Relaxed structures: P63/mmc Nb2AlC(0001) on Fm-3m Ca(111)

7 cells of Nb2AlC(0001) on 4 of Ca(111), with [41-50] along [10-1]; the film is strained by −4.1% and −4.1% in the plane and +2.9% along its normal. The learned potential PET-MAD placed the film on the substrate, for up to three pairs of terminations. DFT then relaxed up to 6 Å on each side of the interface, with the rest of the substrate held and the rest of the film rigid, and the same atoms of each slab alone.

The strained slab of P63/mmc Nb2AlC(0001) alone (14 Al, 14 C and 28 Nb atoms), relaxed in r2SCAN+rVV10:
56
Lattice="7.8559 0 0 -3.928 6.8034 0 0 0 25.6" pbc="T T F"
Nb 4.62 0.788 6.805
Nb -0.43 1.76 6.805
Nb 2.376 2.732 6.805
Nb 5.181 3.704 6.805
Nb 0.131 4.676 6.805
Nb 2.937 5.648 6.805
Nb -2.113 6.62 6.805
C 0.129 0.143 8.058
C 2.934 1.115 8.058
C 5.74 2.087 8.058
C 0.69 3.059 8.058
C 3.496 4.03 8.058
C -1.555 5.002 8.058
C 1.251 5.974 8.058
Nb 6.299 0.47 9.358
Nb 1.249 1.442 9.358
Nb 4.055 2.414 9.358
Nb -0.995 3.386 9.358
Nb 1.81 4.358 9.358
Nb 4.616 5.33 9.358
Nb -0.434 6.302 9.358
Al 4.619 0.792 11.656
Al -0.432 1.763 11.656
Al 2.374 2.735 11.656
Al 5.18 3.707 11.656
Al 0.129 4.679 11.656
Al 2.935 5.651 11.656
Al -2.115 6.623 11.656
Nb 6.3 0.468 13.942
Nb 1.249 1.44 13.942
Nb 4.055 2.412 13.942
Nb -0.995 3.384 13.942
Nb 1.811 4.356 13.942
Nb 4.616 5.327 13.942
Nb -0.434 6.299 13.942
C 0.127 0.142 15.242
C 2.933 1.114 15.242
C 5.739 2.086 15.242
C 0.688 3.058 15.242
C 3.494 4.03 15.242
C -1.556 5.002 15.242
C 1.249 5.973 15.242
Nb 4.619 0.79 16.526
Nb -0.431 1.762 16.526
Nb 2.374 2.734 16.526
Nb 5.18 3.706 16.526
Nb 0.13 4.678 16.526
Nb 2.936 5.65 16.526
Nb -2.115 6.622 16.526
Al 6.307 0.469 18.797
Al 1.257 1.441 18.797
Al 4.062 2.413 18.797
Al -0.988 3.385 18.797
Al 1.818 4.357 18.797
Al 4.623 5.329 18.797
Al -0.427 6.3 18.797

The interface (14 Al, 14 C, 16 Ca and 28 Nb atoms), relaxed in r2SCAN+rVV10:
72
Lattice="7.8559 0 0 -3.928 6.8034 0 0 0 38.4" pbc="T T F"
Ca -0.001 0.012 7.077
Ca 3.927 0.012 7.077
Ca -1.965 3.413 7.077
Ca 1.963 3.413 7.077
Ca 1.966 1.136 10.219
Ca 5.894 1.136 10.219
Ca 0.002 4.538 10.219
Ca 3.93 4.538 10.219
Ca 3.918 2.249 13.412
Ca 0.005 2.258 13.407
Ca -1.962 5.649 13.395
Ca 1.971 5.645 13.409
Ca 5.867 3.344 16.634
Ca 1.945 3.371 16.64
Ca 0.017 6.734 16.631
Ca -3.919 6.794 16.629
Al 1.675 0.483 19.319
Al 4.29 1.613 19.27
Al -0.626 2.201 19.258
Al 4.615 4.48 19.327
Al -0.298 5.016 19.309
Al 2.332 6.156 19.267
Al 2.011 3.315 19.581
Nb -0.235 0.71 21.592
Nb 5.38 2.693 21.598
Nb -1.926 5.591 21.646
Nb 0.855 6.566 21.596
Nb 2.582 1.698 21.687
Nb 0.304 3.632 21.682
Nb 3.117 4.639 21.687
C 3.128 0.074 22.949
C 5.931 1.053 22.887
C 0.878 2.008 22.938
C 3.7 3.005 22.941
C -1.372 3.97 22.947
C 1.426 4.949 22.939
C 4.252 5.92 22.948
Nb 1.444 0.402 24.242
Nb 4.26 1.377 24.225
Nb -0.805 2.338 24.223
Nb 2.003 3.319 24.246
Nb 4.811 4.294 24.242
Nb -0.243 5.263 24.244
Nb 2.557 6.243 24.225
Al -0.241 0.73 26.532
Al 2.565 1.702 26.532
Al 5.37 2.674 26.532
Al 0.32 3.646 26.532
Al 3.126 4.618 26.532
Al -1.924 5.59 26.532
Al 0.881 6.562 26.532
Nb 1.441 0.404 28.806
Nb 4.247 1.375 28.806
Nb -0.803 2.347 28.806
Nb 2.002 3.319 28.806
Nb 4.808 4.291 28.806
Nb -0.242 5.263 28.806
Nb 2.564 6.235 28.806
C 3.124 0.078 30.186
C 5.93 1.05 30.186
C 0.879 2.022 30.186
C 3.685 2.994 30.186
C -1.365 3.966 30.186
C 1.44 4.938 30.186
C 4.246 5.91 30.186
Nb -0.243 0.729 31.384
Nb 2.563 1.701 31.384
Nb 5.368 2.673 31.384
Nb 0.318 3.645 31.384
Nb 3.124 4.617 31.384
Nb -1.927 5.588 31.384
Nb 0.879 6.56 31.384

The strained slab of P63/mmc Nb2AlC(0001) alone (14 Al, 14 C and 28 Nb atoms), relaxed in r2SCAN+rVV10:
56
Lattice="7.8559 0 0 -3.928 6.8034 0 0 0 25.6" pbc="T T F"
Al 1.443 0.406 6.783
Al 4.249 1.378 6.784
Al -0.801 2.35 6.784
Al 2.004 3.322 6.784
Al 4.81 4.294 6.784
Al -0.24 5.266 6.784
Al 2.565 6.238 6.783
Nb -0.244 0.729 9.057
Nb 2.562 1.7 9.057
Nb 5.367 2.672 9.057
Nb 0.317 3.644 9.057
Nb 3.123 4.616 9.057
Nb -1.928 5.588 9.057
Nb 0.878 6.56 9.057
C 3.125 0.08 10.358
C 5.931 1.052 10.358
C 0.881 2.024 10.358
C 3.686 2.996 10.358
C -1.364 3.968 10.358
C 1.442 4.94 10.358
C 4.248 5.912 10.358
Nb 1.444 0.404 11.657
Nb 4.25 1.376 11.657
Nb -0.8 2.348 11.657
Nb 2.006 3.32 11.657
Nb 4.811 4.291 11.657
Nb -0.239 5.263 11.657
Nb 2.567 6.235 11.657
Al -0.24 0.729 13.945
Al 2.566 1.701 13.945
Al 5.371 2.673 13.945
Al 0.321 3.645 13.945
Al 3.127 4.617 13.945
Al -1.924 5.589 13.945
Al 0.882 6.561 13.945
Nb 1.442 0.403 16.22
Nb 4.248 1.375 16.22
Nb -0.802 2.347 16.22
Nb 2.003 3.319 16.22
Nb 4.809 4.29 16.22
Nb -0.241 5.262 16.22
Nb 2.564 6.234 16.22
C 3.125 0.077 17.599
C 5.93 1.049 17.599
C 0.88 2.021 17.599
C 3.686 2.993 17.599
C -1.364 3.965 17.599
C 1.441 4.937 17.599
C 4.247 5.909 17.599
Nb -0.242 0.728 18.797
Nb 2.563 1.7 18.797
Nb 5.369 2.672 18.797
Nb 0.319 3.644 18.797
Nb 3.125 4.616 18.797
Nb -1.926 5.588 18.797
Nb 0.88 6.56 18.797
